Relaxed crystal structures

NaEuAsS4 (Ama2), relaxed in r2SCAN:
{"group": "Ama2", "cell": {"a": 9.977, "b": 9.963, "c": 6.782}, "sites": [["Na", "4b", 0.25, 0.1872, 0], ["Eu", "4a", 0, 0, 0.4493], ["As", "4b", 0.25, 0.2838, 0.4745], ["S", "4b", 0.25, 0.0893, 0.6281], ["S", "4b", 0.25, 0.4354, 0.7109], ["S", "8c", 0.0688, 0.2849, 0.2931]]}

NaEuPS4 (Ama2), relaxed in r2SCAN:
{"group": "Ama2", "cell": {"a": 9.845, "b": 9.898, "c": 6.697}, "sites": [["Na", "4b", 0.25, 0.1859, 0], ["Eu", "4a", 0, 0, 0.4409], ["P", "4b", 0.25, 0.2812, 0.474], ["S", "4b", 0.25, 0.098, 0.6209], ["S", "4b", 0.25, 0.4281, 0.6939], ["S", "8c", 0.0773, 0.2885, 0.3032]]}

NaEuPO4 (P-3m1), relaxed in r2SCAN:
{"group": "P-3m1", "cell": {"a": 5.541, "c": 6.906}, "sites": [["Na", "1a", 0, 0, 0], ["Na", "1b", 0, 0, 0.5], ["Eu", "2d", "1/3", "2/3", 0.8386], ["P", "2d", "1/3", "2/3", 0.2856], ["O", "2d", "1/3", "2/3", 0.5042], ["O", "6i", 0.1838, 0.8162, 0.2001]]}

NaEuPO4 (Ama2), relaxed in r2SCAN:
{"group": "Ama2", "cell": {"a": 7.202, "b": 9.178, "c": 5.65}, "sites": [["Na", "4a", 0, 0, 0], ["Eu", "4b", 0.25, 0.187, 0.4816], ["P", "4b", 0.25, 0.3437, 0.0199], ["O", "4b", 0.25, 0.4257, 0.7809], ["O", "4b", 0.25, 0.4582, 0.2231], ["O", "8c", 0.0789, 0.2449, 0.0501]]}

NaEuPO4 (P1), relaxed in r2SCAN:
{"group": "P1", "cell": {"a": 5.463, "b": 5.504, "c": 6.94, "alpha": 90.61, "beta": 88.97, "gamma": 120.84}, "sites": [["Na", "1a", 0, 0, 0], ["Na", "1a", 0.3364, 0.6669, 0.1708], ["Eu", "1a", 0.9561, 0.9575, 0.4827], ["Eu", "1a", 0.6619, 0.3276, 0.843], ["P", "1a", 0.6624, 0.3274, 0.281], ["P", "1a", 0.3277, 0.6639, 0.7025], ["O", "1a", 0.6862, 0.3686, 0.5], ["O", "1a", 0.384, 0.7019, 0.4872], ["O", "1a", 0.356, 0.1184, 0.2141], ["O", "1a", 0.7595, 0.6142, 0.182], ["O", "1a", 0.8588, 0.2215, 0.2047], ["O", "1a", 0.6161, 0.8134, 0.809], ["O", "1a", 0.1551, 0.8011, 0.7746], ["O", "1a", 0.1621, 0.3486, 0.7644]]}

NaEuBO3 (C2/m), relaxed in r2SCAN:
{"group": "C2/m", "cell": {"a": 9.152, "b": 5.399, "c": 6.003, "beta": 102.49}, "sites": [["Na", "2a", 0, 0, 0], ["Na", "2c", 0, 0, 0.5], ["Eu", "4i", 0.169, 0.5, 0.7336], ["B", "4i", 0.1652, 0.5, 0.2499], ["O", "4i", 0.2904, 0.5, 0.1564], ["O", "8j", 0.1027, 0.2811, 0.3028]]}

NaEuPO4 (C2/m), relaxed in r2SCAN:
{"group": "C2/m", "cell": {"a": 11.457, "b": 5.353, "c": 6.505, "beta": 112.33}, "sites": [["Na", "4i", 0.5235, 0, 0.2308], ["Eu", "4i", 0.8294, 0, 0.2564], ["P", "4i", 0.161, 0, 0.2222], ["O", "4i", 0.2992, 0, 0.3939], ["O", "4i", 0.066, 0, 0.3387], ["O", "8j", 0.1403, 0.2349, 0.0741]]}

Na2EuSiO4 (I-42m), relaxed in r2SCAN:
{"group": "I-42m", "cell": {"a": 5.656, "c": 6.497}, "sites": [["Na", "4d", 0, 0.5, 0.25], ["Eu", "2b", 0, 0, 0.5], ["Si", "2a", 0, 0, 0], ["O", "8i", 0.1696, 0.1696, 0.1434]]}

NaEuPO4 (I-4), relaxed in r2SCAN:
{"group": "I-4", "cell": {"a": 5.5, "c": 6.372}, "sites": [["Na", "2c", 0, 0.5, 0.25], ["Eu", "2b", 0, 0, 0.5], ["P", "2a", 0, 0, 0], ["O", "8g", 0.1637, 0.1616, 0.1402]]}

NaEuBO3 (C2/c), relaxed in r2SCAN:
{"group": "C2/c", "cell": {"a": 5.262, "b": 9.375, "c": 6.037, "beta": 102.17}, "sites": [["Na", "4a", 0, 0, 0], ["Eu", "4e", 0, 0.6626, 0.25], ["B", "4e", 0, 0.3308, 0.25], ["O", "4e", 0, 0.1841, 0.25], ["O", "8f", 0.1906, 0.4032, 0.1695]]}

NaEuBO3 (P63/m), relaxed in r2SCAN:
{"group": "P6_3/m", "cell": {"a": 5.453, "c": 5.776}, "sites": [["Na", "2b", 0, 0, 0], ["Eu", "2c", "1/3", "2/3", 0.25], ["B", "2d", "2/3", "1/3", 0.25], ["O", "6h", 0.3793, 0.1492, 0.25]]}
